Relaxed surfaces of Al (I-43m)

Miller indices refer to the conventional cell with roughly a = 9.8 Å. A slab's termination, or an adsorbate's site, needn't be the most stable one. Unless it was free, the lattice is the bulk crystal's, which may come from another functional.

A (411) slab (Al145), relaxed in r2SCAN with the first 50 atoms held:
145
Lattice="13.913 0 0 -6.9565 14.7569 0 0 0 25.4127" pbc="T T F"
Al 4.089 2.419 11.049
Al 9.824 2.419 11.049
Al 0 13.421 11.262
Al -4.315 10.536 11.496
Al 4.315 10.536 11.496
Al 6.956 6.562 11.598
Al 6.956 14.266 12.026
Al 2.366 4.361 12.074
Al 11.547 4.361 12.074
Al -1.327 7.1 12.253
Al 1.327 7.1 12.253
Al -1.916 11.641 12.352
Al 1.916 11.641 12.352
Al -4.315 13.039 12.381
Al 4.315 13.039 12.381
Al 5.642 4.215 12.488
Al 8.271 4.215 12.488
Al 4.089 6.516 12.498
Al 9.824 6.516 12.498
Al -2.173 14.633 12.493
Al 2.173 14.633 12.493
Al 0 9.507 12.639
Al 0 2.744 12.704
Al 6.956 1.606 12.768
Al 5.629 8.677 12.811
Al 8.284 8.677 12.811
Al 6.956 11.478 12.815
Al 2.173 1.028 12.901
Al 11.74 1.028 12.901
Al -2.867 8.977 13.368
Al 2.867 8.977 13.368
Al 0 5.223 13.58
Al 4.315 2.338 13.815
Al 9.598 2.338 13.815
Al 0 13.121 13.916
Al 6.956 6.068 14.345
Al -4.59 10.92 14.392
Al 4.59 10.92 14.392
Al -5.629 13.658 14.572
Al 5.629 13.658 14.572
Al 1.916 3.443 14.671
Al 11.997 3.443 14.671
Al 4.315 4.841 14.7
Al 9.598 4.841 14.7
Al -2.173 6.434 14.812
Al 2.173 6.434 14.812
Al -1.315 10.773 14.807
Al 1.315 10.773 14.807
Al -2.867 13.075 14.817
Al 2.867 13.075 14.817
Al 0 8.405 7.327
Al 6.956 1.123 7.609
Al -1.335 6.004 7.739
Al 1.335 6.004 7.739
Al 5.596 8.755 7.656
Al 8.317 8.755 7.656
Al -2.491 14.581 7.715
Al 2.491 14.581 7.715
Al 4.398 6.176 7.755
Al 9.515 6.176 7.755
Al -4.889 13.367 7.819
Al 4.889 13.367 7.819
Al 6.956 4.217 7.902
Al -2.766 8.356 7.948
Al 2.766 8.356 7.948
Al 2.172 1.454 7.981
Al 11.741 1.454 7.981
Al 6.956 11.332 7.957
Al -1.4 10.702 8.101
Al 1.4 10.702 8.101
Al 0 3.315 8.196
Al 4.777 2.575 8.284
Al 9.136 2.575 8.284
Al 0 13.172 8.387
Al -4.129 10.696 8.697
Al 4.129 10.696 8.697
Al 6.956 6.768 8.884
Al 2.652 4.026 8.953
Al 11.261 4.026 8.953
Al 0 0.032 9.119
Al -2.464 12.61 9.823
Al 2.464 12.61 9.823
Al 0 7.586 9.858
Al 5.618 0.544 10.005
Al 8.295 0.544 10.005
Al 5.037 5.017 10.064
Al 8.876 5.017 10.064
Al -2.628 6.478 10.067
Al 2.628 6.478 10.067
Al 4.789 8.051 10.2
Al 9.124 8.051 10.2
Al -5.65 12.452 10.208
Al 5.65 12.452 10.208
Al -4.112 14.755 10.245
Al 4.112 14.755 10.245
Al 6.956 2.952 10.306
Al 6.956 9.817 10.361
Al 0 10.925 10.375
Al 1.341 2.2 10.493
Al 12.572 2.2 10.493
Al 0 4.887 10.557
Al -2.157 9.261 10.563
Al 2.157 9.261 10.563
Al 0 1.344 14.964
Al 6.956 3.248 15.008
Al 0 8.084 14.982
Al 6.956 9.322 15.041
Al 5.642 0.493 15.16
Al 8.271 0.493 15.16
Al 4.78 7.589 15.151
Al 9.133 7.589 15.151
Al 2.871 0.776 15.655
Al 11.042 0.776 15.655
Al -2.64 8.937 16.113
Al 2.64 8.937 16.113
Al 6.956 11.745 16.059
Al 0 4.935 16.341
Al 4.568 2.744 16.638
Al 9.345 2.744 16.638
Al 0 12.689 16.628
Al 5.602 5.419 16.962
Al 8.311 5.419 16.962
Al 5.018 9.959 17.039
Al 8.895 9.959 17.039
Al -4.712 12.8 17.031
Al 4.712 12.8 17.031
Al 2.819 4.895 17.051
Al 11.094 4.895 17.051
Al 1.37 2.567 17.187
Al 12.543 2.567 17.187
Al 0 9.795 17.175
Al -2.422 11.407 17.176
Al 2.422 11.407 17.176
Al 6.956 14.483 17.161
Al 6.956 7.83 17.267
Al 6.956 0.727 17.546
Al -1.321 7.125 17.484
Al 1.321 7.125 17.484
Al -2.315 14.131 17.463
Al 2.315 14.131 17.463
Al 6.956 3.293 17.824
Al 4.099 7.451 17.819
Al 9.814 7.451 17.819
Al 2.386 0.424 18.335
Al 11.527 0.424 18.335

A (321) slab (Al116), relaxed in r2SCAN with the first 43 atoms held:
116
Lattice="8.5199 0 0 -2.84 21.2524 0 0 0 24.5726" pbc="T T F"
Al 1.22 18.877 10.357
Al -1.281 20.209 10.392
Al 0.547 13.086 10.593
Al 1.22 8.665 10.733
Al -0.992 17.232 10.688
Al 2.557 11.097 10.785
Al 4.688 13.037 10.848
Al 4.06 0.206 10.854
Al 5.397 10.116 10.854
Al 3.387 17.428 10.859
Al 7.239 3.701 11.048
Al 3.806 3.491 11.121
Al 2.557 14.861 11.51
Al 5.534 5.782 11.731
Al -0.283 10.666 11.67
Al 1.848 1.61 11.772
Al 6.227 1.364 11.857
Al 7.239 7.969 11.869
Al 5.397 15.747 11.937
Al 5.534 18.576 11.852
Al 3.806 8.137 12.015
Al 1.22 4.337 12.219
Al 1.22 17.139 12.364
Al 5.534 21.183 12.354
Al -0.283 14.933 12.491
Al 1.22 6.944 12.72
Al 6.646 12.661 12.802
Al -0.058 19.734 12.856
Al 2.84 19.734 12.856
Al 4.06 11.286 12.986
Al 1.559 12.618 13.021
Al 3.387 5.496 13.222
Al 1.848 9.641 13.318
Al 4.06 1.075 13.362
Al 5.397 3.507 13.415
Al -0.283 2.526 13.483
Al 7.528 5.446 13.478
Al 6.227 9.838 13.488
Al 4.06 13.868 13.483
Al 3.806 17.153 13.75
Al -1.281 17.363 13.677
Al 5.397 7.27 14.139
Al 2.557 3.075 14.299
Al 6.988 11.167 7.116
Al 4.03 19.617 7.206
Al 5.454 8.826 7.363
Al 6.953 0.963 7.526
Al 1.146 5.289 7.673
Al 3.736 6.625 7.734
Al 7.183 6.631 7.763
Al 5.655 13.618 7.815
Al -0.092 13.539 7.947
Al -2.106 20.64 7.91
Al -1.538 16.081 7.99
Al 7.566 3.548 8.068
Al 1.134 7.891 8.132
Al 3.362 3.831 8.185
Al 2.54 17.769 8.249
Al -0.307 18.517 8.162
Al 1.727 20.692 8.247
Al 4.425 11.318 8.447
Al 0.998 10.968 8.515
Al 2.536 1.269 8.846
Al 2.666 13.375 8.86
Al 5.451 18.173 9.017
Al 3.308 9.03 9.098
Al 4.306 15.577 9.131
Al 5.552 4.919 9.164
Al -1.02 9.183 9.169
Al 5.346 2.114 9.276
Al 1.034 15.744 9.291
Al 1.223 3.55 9.73
Al 6.891 11.886 9.66
Al 5.442 7.539 9.801
Al 8.292 1.26 9.872
Al 3.81 20.227 10.1
Al -0.085 6.11 10.214
Al -1.637 14.557 10.152
Al 2.779 6.069 10.319
Al 1.872 15.257 14.345
Al 1.564 0.41 14.426
Al 6.203 15.05 14.45
Al 5.551 19.403 14.356
Al -0.28 8.145 14.544
Al -0.154 11.024 14.45
Al 6.695 0.551 14.673
Al 1.297 18.084 14.821
Al -0.144 13.605 14.908
Al 2.592 7.457 15.066
Al 4.069 9.794 15.299
Al 1.012 5.144 15.386
Al 5.695 12.119 15.38
Al 2.675 12.213 15.505
Al 1.357 20.681 15.458
Al 6.884 3.695 15.67
Al 4.448 5.033 15.674
Al 4.666 2.14 15.875
Al 0.449 2.24 16.119
Al 5.54 17.106 16.127
Al -0.888 19.103 16.09
Al 3.53 19.179 16.057
Al 6.946 6.317 16.169
Al 4.159 14.435 16.204
Al -0.238 16.315 16.185
Al 6.719 9.599 16.328
Al 1.436 9.832 16.259
Al 2.713 16.649 16.604
Al 5.626 20.854 16.67
Al 4.722 7.663 16.86
Al -0.234 11.913 17.027
Al -1.753 14.244 17.026
Al 1.444 14.233 17.019
Al 2.46 0.685 17.059
Al 2.642 3.472 17.083
Al 0.556 7.508 17.115
Al 2.697 6.074 17.555

A (100) slab (Al87), relaxed in r2SCAN:
87
Lattice="9.838 0 0 0 9.838 0 0 0 27.9828" pbc="T T F"
Al 0.989 0.989 6.946
Al 8.849 8.849 6.946
Al 3.105 3.105 7.621
Al 6.733 6.733 7.621
Al 3.552 0.422 7.771
Al 0.422 3.552 7.771
Al 9.416 6.286 7.771
Al 6.286 9.416 7.771
Al 5.74 2.225 8.041
Al 7.613 4.098 8.041
Al 2.225 5.74 8.041
Al 4.098 7.613 8.041
Al 8.432 1.406 8.499
Al 1.406 8.432 8.499
Al 4.919 4.919 9.034
Al 1.334 1.334 9.563
Al 8.504 8.504 9.563
Al 3.987 2.084 10.044
Al 2.084 3.987 10.044
Al 7.754 5.851 10.044
Al 5.851 7.754 10.044
Al 6.27 0.532 10.408
Al 9.306 3.568 10.408
Al 0.532 6.27 10.408
Al 3.568 9.306 10.408
Al 6.565 3.273 10.721
Al 3.273 6.565 10.721
Al 8.901 0.937 11.144
Al 0.937 8.901 11.144
Al 3.99 3.99 11.896
Al 5.848 5.848 11.896
Al 1.687 1.687 12.305
Al 8.151 8.151 12.305
Al 4.432 1.351 12.646
Al 1.351 4.432 12.646
Al 8.487 5.406 12.646
Al 5.406 8.487 12.646
Al 7.044 0.916 13.052
Al 8.922 2.794 13.052
Al 0.916 7.044 13.052
Al 2.794 8.922 13.052
Al 6.292 3.546 13.501
Al 3.546 6.292 13.501
Al 0 0 13.991
Al 3.546 3.546 14.482
Al 6.292 6.292 14.482
Al 2.794 0.916 14.931
Al 0.916 2.794 14.931
Al 8.922 7.044 14.931
Al 7.044 8.922 14.931
Al 5.406 1.351 15.337
Al 8.487 4.432 15.337
Al 1.351 5.406 15.337
Al 4.432 8.487 15.337
Al 8.151 1.687 15.678
Al 1.687 8.151 15.678
Al 5.848 3.99 16.087
Al 3.99 5.848 16.087
Al 0.937 0.937 16.839
Al 8.901 8.901 16.839
Al 3.273 3.273 17.262
Al 6.565 6.565 17.262
Al 3.568 0.532 17.575
Al 0.532 3.568 17.575
Al 9.306 6.27 17.575
Al 6.27 9.306 17.575
Al 5.851 2.084 17.939
Al 7.754 3.987 17.939
Al 2.084 5.851 17.939
Al 3.987 7.754 17.939
Al 8.504 1.334 18.42
Al 1.334 8.504 18.42
Al 4.919 4.919 18.949
Al 1.406 1.406 19.483
Al 8.432 8.432 19.483
Al 4.098 2.225 19.942
Al 2.225 4.098 19.942
Al 7.613 5.74 19.942
Al 5.74 7.613 19.942
Al 6.286 0.422 20.212
Al 9.416 3.552 20.212
Al 0.422 6.286 20.212
Al 3.552 9.416 20.212
Al 6.733 3.105 20.362
Al 3.105 6.733 20.362
Al 8.849 0.989 21.037
Al 0.989 8.849 21.037

A (110) slab (Al58), relaxed in r2SCAN:
58
Lattice="8.5199 0 0 -2.84 8.0327 0 0 0 26.611" pbc="T T F"
Al 5.351 3.918 7.134
Al 1.91 6.351 7.134
Al 6.219 6.479 7.128
Al 4.036 8.023 7.128
Al 0.924 1.307 7.555
Al 4.386 1.343 7.564
Al -0.196 4.583 7.564
Al 2.527 3.573 7.794
Al 6.943 2.267 8.412
Al -0.177 7.301 8.412
Al 4.084 5.775 8.595
Al 5.572 0.04 9.793
Al 2.708 1.544 9.805
Al 0.553 3.068 9.805
Al 4.696 3.295 9.848
Al -1.819 5.267 9.793
Al 1.541 5.526 9.848
Al 5.637 7.972 9.851
Al 6.908 2.286 11.115
Al -0.147 7.275 11.115
Al 4.05 5.727 11.175
Al 2.544 3.598 11.741
Al 4.397 1.265 11.994
Al -0.273 4.567 11.994
Al 0.96 1.357 12.135
Al 6.897 0.017 12.459
Al -2.282 6.508 12.459
Al 5.405 3.869 12.708
Al 1.846 6.386 12.708
Al 7.526 2.369 13.903
Al -0.275 7.885 13.903
Al 3.397 2.492 14.152
Al 1.217 4.034 14.152
Al 3.8 5.374 14.476
Al 5.407 0.551 14.617
Al -1.283 5.282 14.617
Al 5.384 7.614 14.87
Al 1.21 1.711 15.436
Al 5.533 3.259 15.496
Al 1.228 6.303 15.496
Al 3.861 1.25 16.818
Al 7.221 1.509 16.763
Al 2.797 3.956 16.76
Al -0.108 4.057 16.818
Al 5.548 5.56 16.806
Al 3.393 7.084 16.806
Al -0.984 7.311 16.763
Al 1.244 1.759 18.016
Al 5.503 3.285 18.199
Al 1.263 6.283 18.199
Al 5.367 7.59 18.817
Al 5.484 0.567 19.048
Al -1.293 5.359 19.048
Al 3.764 5.323 19.056
Al 7.59 2.335 19.477
Al 3.379 2.463 19.483
Al 1.196 4.007 19.483
Al -0.329 7.935 19.477

A (411) slab (Al145), relaxed in r2SCAN with the first 46 atoms held:
145
Lattice="13.913 0 0 -6.9565 14.7569 0 0 0 25.5141" pbc="T T F"
Al -2.173 14.145 10.683
Al 2.173 14.145 10.683
Al 4.089 7.338 11.151
Al 9.824 7.338 11.151
Al 6.956 3.583 11.363
Al 2.642 0.698 11.598
Al 11.271 0.698 11.598
Al 6.956 11.481 11.699
Al 0 4.428 12.128
Al -2.366 9.28 12.175
Al 2.366 9.28 12.175
Al -1.327 12.019 12.355
Al 1.327 12.019 12.355
Al 5.04 1.803 12.454
Al 8.873 1.803 12.454
Al 2.642 3.201 12.482
Al 11.271 3.201 12.482
Al 4.783 4.795 12.595
Al 9.13 4.795 12.595
Al 5.642 9.134 12.589
Al 8.271 9.134 12.589
Al -4.089 11.435 12.599
Al 4.089 11.435 12.599
Al 0 14.426 12.741
Al 0 7.663 12.805
Al 0 1.64 12.916
Al 6.956 6.525 12.869
Al -5.629 13.596 12.912
Al 5.629 13.596 12.912
Al -2.173 5.947 13.002
Al 2.173 5.947 13.002
Al -2.867 13.896 13.47
Al 2.867 13.896 13.47
Al 0 10.142 13.682
Al 4.315 7.257 13.916
Al 9.598 7.257 13.916
Al 6.956 3.283 14.018
Al 6.956 10.987 14.447
Al 2.366 1.082 14.494
Al 11.547 1.082 14.494
Al -1.327 3.821 14.673
Al 1.327 3.821 14.673
Al -1.916 8.362 14.772
Al 1.916 8.362 14.772
Al -4.315 9.759 14.801
Al 4.315 9.759 14.801
Al 4.365 2.49 7.039
Al 0.101 13.198 7.348
Al 6.974 6.094 7.739
Al 5.61 13.649 7.739
Al 9.431 4.736 7.775
Al 4.432 4.954 7.811
Al 1.405 10.868 7.815
Al -4.434 11.024 7.832
Al 4.435 11.013 7.83
Al -5.574 13.657 7.761
Al 2.002 3.52 7.882
Al 11.829 3.515 7.907
Al -1.278 10.852 7.866
Al 7.019 9.182 8.009
Al 2.836 13.228 8.041
Al -0.027 1.464 8.068
Al -2.178 6.356 8.072
Al 2.122 6.36 8.063
Al -2.76 13.16 8.052
Al 5.686 0.62 8.186
Al 8.414 0.788 8.23
Al 0.001 8.222 8.287
Al 6.917 3.315 8.421
Al 9.163 7.493 8.381
Al 4.808 7.618 8.386
Al 2.863 0.844 8.773
Al 11.119 0.839 8.804
Al 6.96 11.702 9.001
Al -2.64 8.923 9.075
Al 2.635 8.912 9.123
Al -0.035 4.938 9.236
Al 4.538 2.766 9.91
Al 9.425 2.766 9.893
Al -0.004 12.513 9.936
Al 5.63 5.474 10.105
Al 8.313 5.453 10.097
Al 8.891 9.932 10.18
Al 5.032 9.96 10.19
Al -2.624 11.373 10.166
Al 2.626 11.388 10.166
Al 1.313 2.599 10.292
Al 12.608 2.61 10.309
Al 2.871 4.9 10.322
Al 11.061 4.908 10.341
Al -4.791 12.954 10.306
Al 4.792 12.967 10.295
Al 6.962 7.875 10.399
Al 6.966 1.083 10.478
Al 6.956 14.738 10.478
Al -1.339 7.102 10.598
Al 1.339 7.062 10.601
Al -0.002 9.796 10.655
Al 8.272 0.942 14.874
Al 5.629 0.957 14.881
Al 4.112 3.226 14.932
Al 9.802 3.217 14.913
Al -2.178 11.354 14.921
Al 2.174 11.351 14.923
Al 0.001 6.271 15.042
Al 6.942 8.18 15.092
Al 0.001 13.004 15.074
Al 6.958 14.265 15.143
Al 8.279 5.402 15.248
Al 5.649 5.42 15.268
Al -4.779 12.51 15.251
Al 4.787 12.519 15.26
Al 2.851 5.696 15.767
Al 11.077 5.678 15.866
Al -0.003 1.932 16.194
Al -2.628 13.865 16.217
Al 2.639 13.865 16.211
Al -0.009 9.839 16.436
Al 6.998 2.847 16.728
Al 9.343 7.647 16.726
Al 4.518 7.664 16.74
Al 1.95 0.135 17.137
Al 11.979 0.16 17.146
Al 2.26 2.988 17.138
Al 5.588 10.341 17.07
Al 8.306 10.321 17.062
Al 9.436 1.577 17.243
Al 11.693 3.086 17.173
Al -2.819 9.797 17.165
Al 2.804 9.819 17.159
Al 4.553 1.584 17.274
Al 0.007 4.728 17.256
Al -1.374 7.457 17.271
Al 1.361 7.485 17.31
Al 0.014 14.733 17.251
Al 6.965 12.754 17.36
Al 9.316 4.291 17.537
Al 4.666 4.304 17.565
Al -1.32 12.033 17.579
Al 1.32 12.055 17.59
Al 7.024 5.608 17.669
Al 6.927 8.181 17.883
Al -4.093 12.352 17.908
Al 4.106 12.394 17.928
Al 2.408 5.37 18.464

A (210) slab (Al145), relaxed in r2SCAN:
145
Lattice="9.838 0 0 0 21.9983 0 0 0 25.1343" pbc="T T F"
Al 6.352 5.636 7.314
Al 8.402 7.528 7.335
Al 6.965 18.333 7.418
Al 3.702 6.203 7.484
Al 7.732 12.291 7.626
Al 0.465 12.952 7.63
Al 8.971 4.913 7.696
Al 5.602 8.204 7.702
Al 3.152 13.275 7.662
Al 4.415 18.036 7.834
Al 1.136 6.653 7.994
Al 1.144 15.565 7.963
Al 9.149 19.791 7.984
Al 6.422 20.841 8.028
Al 8.851 2.305 8.256
Al 1.579 3.747 8.315
Al 6.21 1.502 8.37
Al 4.869 10.99 8.379
Al 5.795 13.851 8.447
Al 1.759 18.45 8.388
Al 4.375 3.695 8.506
Al 7.611 9.849 8.479
Al 9.013 17.205 8.726
Al 0.37 9.13 8.812
Al 3.653 15.608 8.941
Al 3.161 8.615 8.954
Al 2.104 11.235 9.136
Al 8.48 14.495 9.147
Al 3.553 1.05 9.166
Al 1.415 21.066 9.203
Al 7.013 3.924 9.284
Al 6.354 16.426 9.293
Al 3.987 20.261 9.347
Al 8.541 21.836 9.574
Al 8.05 6.543 9.849
Al 0.88 1.537 9.92
Al 5.315 6.262 9.855
Al 9.362 11.616 9.895
Al 2.721 5.63 10.001
Al 1.365 13.966 10.142
Al 6.635 19.084 10.238
Al 5.834 8.92 10.28
Al 3.966 13.067 10.277
Al 6.641 11.785 10.428
Al 9.72 4.334 10.544
Al 1.453 16.809 10.534
Al 4.091 17.782 10.522
Al 5.84 21.835 10.5
Al 9.421 19.173 10.708
Al 0.821 7.256 10.754
Al 2.799 3.141 10.851
Al 5.375 2.528 11.05
Al 8.435 8.972 11.114
Al 3.907 10.545 11.073
Al 8.112 2.04 11.235
Al 6.242 14.39 11.232
Al 8.546 16.456 11.289
Al 2.202 19.438 11.285
Al 1.287 9.817 11.537
Al 3.455 7.788 11.552
Al 8.878 13.672 11.712
Al 3.346 0.028 11.806
Al 6.978 4.761 11.761
Al 3.595 15.283 11.758
Al 0.574 21.615 11.974
Al 5.955 16.881 12.104
Al 7.812 21.038 12.145
Al 4.375 5.005 12.217
Al 6.255 7.35 12.403
Al 1.622 12.428 12.419
Al 0.899 2.299 12.489
Al 8.874 6.461 12.56
Al 8.874 11.138 12.575
Al 0.899 15.3 12.646
Al 5.04 19.799 12.567
Al 1.622 5.171 12.715
Al 6.255 10.248 12.732
Al 4.375 12.593 12.918
Al 5.955 0.718 13.031
Al 7.812 18.559 12.99
Al 0.574 17.982 13.161
Al 3.346 17.571 13.328
Al 3.595 2.316 13.376
Al 8.878 3.926 13.423
Al 6.978 12.838 13.373
Al 1.287 7.782 13.598
Al 3.455 9.81 13.583
Al 8.546 1.142 13.846
Al 2.202 20.16 13.849
Al 6.242 3.209 13.902
Al 8.112 15.559 13.9
Al 8.435 8.627 14.021
Al 3.907 7.054 14.061
Al 5.375 15.071 14.084
Al 2.799 14.458 14.284
Al 0.821 10.343 14.381
Al 9.421 20.424 14.426
Al 1.453 0.789 14.601
Al 9.72 13.265 14.591
Al 5.84 17.762 14.635
Al 4.091 21.815 14.612
Al 6.641 5.813 14.707
Al 3.966 4.531 14.857
Al 5.834 8.679 14.854
Al 6.635 20.513 14.896
Al 1.365 3.633 14.992
Al 2.721 11.969 15.133
Al 9.362 5.982 15.239
Al 0.88 16.061 15.214
Al 8.05 11.056 15.285
Al 5.315 11.337 15.279
Al 8.541 17.761 15.56
Al 6.354 1.173 15.841
Al 3.987 19.336 15.787
Al 7.013 13.675 15.851
Al 1.415 18.531 15.931
Al 8.48 3.104 15.988
Al 2.104 6.363 15.999
Al 3.553 16.549 15.968
Al 3.653 1.991 16.194
Al 3.161 8.984 16.18
Al 0.37 8.469 16.323
Al 9.013 0.394 16.409
Al 4.375 13.903 16.628
Al 5.795 3.748 16.687
Al 7.611 7.749 16.656
Al 1.759 21.147 16.746
Al 4.869 6.608 16.755
Al 1.579 13.852 16.819
Al 6.21 16.096 16.765
Al 8.851 15.293 16.879
Al 1.136 10.945 17.14
Al 6.422 18.756 17.106
Al 1.144 2.034 17.171
Al 9.149 19.806 17.15
Al 4.415 21.561 17.3
Al 5.602 9.395 17.432
Al 8.971 12.686 17.438
Al 3.152 4.324 17.472
Al 0.465 4.647 17.504
Al 7.732 5.308 17.508
Al 3.702 11.396 17.651
Al 6.965 21.264 17.717
Al 8.402 10.071 17.799
Al 6.352 11.963 17.82

A (310) slab (Al116), relaxed in r2SCAN:
116
Lattice="9.838 0 0 -4.919 15.5552 0 0 0 27.1236" pbc="T T F"
Al 6.976 0.879 7.217
Al 6.447 3.415 7.444
Al -0.674 2.421 7.498
Al 4.41 0.741 7.643
Al 1.76 1.222 8.106
Al 5.368 11.207 8.127
Al -1.787 11.551 8.116
Al -3.739 13.808 8.051
Al 2.796 10.57 8.251
Al 3.412 5.837 8.428
Al 1.368 3.966 8.528
Al 4.129 15.514 8.612
Al 3.969 3.161 8.83
Al -1.328 4.679 8.784
Al 0.628 6.58 8.762
Al 0.863 12.218 8.842
Al -0.066 9.387 9.097
Al -1.262 14.023 9.069
Al 1.439 14.846 9.332
Al 2.679 8.247 9.37
Al 5.853 4.993 9.492
Al 3.562 12.921 9.467
Al 5.257 7.586 9.782
Al -2.822 9.725 9.828
Al 6.581 2.046 9.854
Al -1.823 7.131 10.016
Al 4.05 0.836 10.33
Al -0.472 2.238 10.253
Al -3.485 15.395 10.437
Al -3.562 12.545 10.459
Al 4.44 10.194 10.564
Al 2.135 2.556 10.804
Al -0.964 11.693 10.752
Al 3.28 5.142 11.044
Al 1.704 10.42 11.049
Al 0.483 4.868 11.105
Al 0.9 7.566 11.247
Al 3.629 15.172 11.279
Al 7.694 4.288 11.374
Al 1.342 13.098 11.565
Al -0.993 9.307 11.846
Al -1.328 14.073 11.909
Al 5.927 0.13 12.008
Al 4.971 3.095 12.021
Al 5.802 6.03 12.013
Al 3.516 7.73 12.074
Al 3.983 12.463 12.107
Al 6.234 8.653 12.413
Al 7.756 1.952 12.572
Al -1.413 6.629 12.687
Al 0.518 1.392 12.824
Al -3.977 14.186 12.759
Al -3.234 11.372 12.944
Al 3.267 1.004 13.118
Al 2.121 3.689 13.192
Al 3.968 10.063 13.282
Al -0.492 11.57 13.449
Al 1.338 9.233 13.547
Al 1.338 6.322 13.577
Al -0.492 3.985 13.675
Al 3.968 5.492 13.841
Al 2.121 11.866 13.932
Al 3.267 14.551 14.006
Al 6.604 4.183 14.179
Al 0.518 14.163 14.299
Al 5.861 1.369 14.365
Al -1.413 8.926 14.437
Al -2.082 13.603 14.551
Al 6.234 6.903 14.711
Al 3.983 3.093 15.016
Al 3.516 7.825 15.05
Al 5.802 9.525 15.111
Al 4.971 12.461 15.103
Al -3.911 15.425 15.116
Al 8.51 1.482 15.215
Al -0.993 6.248 15.277
Al 1.342 2.458 15.559
Al -2.144 11.268 15.749
Al 3.629 0.383 15.845
Al 0.9 7.99 15.877
Al 0.483 10.687 16.019
Al 1.704 5.135 16.074
Al 3.28 10.413 16.08
Al 2.135 13 16.32
Al -0.964 3.862 16.372
Al 4.44 5.361 16.559
Al 6.353 0.16 16.687
Al 6.276 3.01 16.665
Al 4.05 14.719 16.793
Al -0.472 13.317 16.87
Al -1.823 8.424 17.107
Al 7.016 5.831 17.295
Al 5.257 7.969 17.342
Al -3.257 13.509 17.27
Al 5.853 10.563 17.632
Al 3.562 2.634 17.657
Al 1.439 0.709 17.792
Al 2.679 7.308 17.753
Al -0.066 6.168 18.026
Al 8.576 1.533 18.054
Al 0.863 3.337 18.282
Al -1.328 10.876 18.34
Al 3.969 12.394 18.294
Al 0.628 8.975 18.362
Al 4.129 0.041 18.511
Al 1.368 11.589 18.595
Al 3.412 9.718 18.695
Al 2.796 4.986 18.872
Al 8.051 4.005 19.007
Al 5.368 4.348 18.996
Al 1.76 14.333 19.018
Al 6.099 1.747 19.073
Al 4.41 14.814 19.481
Al -0.674 13.134 19.626
Al -3.391 12.14 19.68
Al -2.862 14.676 19.907

A (211) slab (Al87), relaxed in r2SCAN with the first 35 atoms held:
87
Lattice="8.5199 0 0 0 13.913 0 0 0 25.8207" pbc="T T F"
Al 5.397 2.867 10.828
Al 5.397 11.046 10.828
Al 1.22 4.315 10.984
Al 2.84 6.956 10.976
Al 8.462 6.956 10.976
Al 1.22 9.598 10.984
Al 8.237 2.173 11.525
Al 8.237 11.74 11.525
Al 7.239 4.783 12.231
Al 7.239 9.13 12.231
Al 6.646 0 12.261
Al 3.806 4.59 12.342
Al 3.806 9.323 12.342
Al 1.559 0 12.483
Al 5.534 6.956 12.509
Al 4.06 1.315 12.701
Al 4.06 12.598 12.701
Al 1.848 2.867 13.337
Al 1.22 5.629 13.261
Al 1.22 8.284 13.261
Al 1.848 11.046 13.337
Al 6.227 2.642 13.467
Al 6.227 11.271 13.467
Al 3.387 6.956 14.027
Al 8.374 1.327 14.226
Al 8.374 12.586 14.226
Al 7.528 6.956 14.287
Al 5.397 5.04 14.592
Al 5.397 8.873 14.592
Al 8.237 4.089 14.844
Al 8.237 9.824 14.844
Al 2.782 0 14.993
Al 5.68 0 14.993
Al 4.06 2.642 15
Al 4.06 11.271 15
Al 7.038 2.503 6.988
Al 7.038 11.41 6.988
Al 5.717 0 7.226
Al 8.492 0 7.351
Al 5.481 4.717 7.655
Al 5.481 9.196 7.655
Al 2.705 0 8.177
Al 4.411 2.136 8.247
Al 4.411 11.777 8.247
Al 3.832 6.956 8.31
Al 1.034 2.463 8.393
Al 7.134 6.956 8.414
Al 1.034 11.45 8.393
Al 1.125 5.634 8.589
Al 1.125 8.279 8.589
Al 3.308 4.317 9.279
Al 3.308 9.596 9.279
Al 6.939 1.334 9.361
Al 7.532 4.108 9.367
Al 7.532 9.805 9.367
Al 6.939 12.579 9.361
Al 0.676 0 10.015
Al 4.651 0 10.222
Al 5.461 5.611 10.256
Al 5.461 8.302 10.256
Al 2.615 1.942 10.556
Al 2.615 11.971 10.556
Al 2.498 4.807 15.554
Al 2.498 9.106 15.554
Al 1.564 2.197 16.157
Al 1.564 11.716 16.157
Al 0.837 6.956 16.387
Al 8.438 0 16.468
Al 6.754 2.386 16.469
Al 6.754 11.527 16.469
Al 4.405 6.956 16.558
Al 6.84 5.618 16.781
Al 6.84 8.295 16.781
Al 4.645 4.135 17.25
Al 4.645 9.778 17.25
Al 4.282 1.377 17.347
Al 4.282 12.536 17.347
Al 0.384 4.227 17.523
Al 0.384 9.686 17.523
Al 2.071 0 18.106
Al 6.447 0 18.188
Al 2.602 5.632 18.216
Al 2.602 8.281 18.216
Al 0.015 1.735 18.59
Al 0.015 12.178 18.59
Al 2.487 2.911 18.654
Al 2.487 11.002 18.654
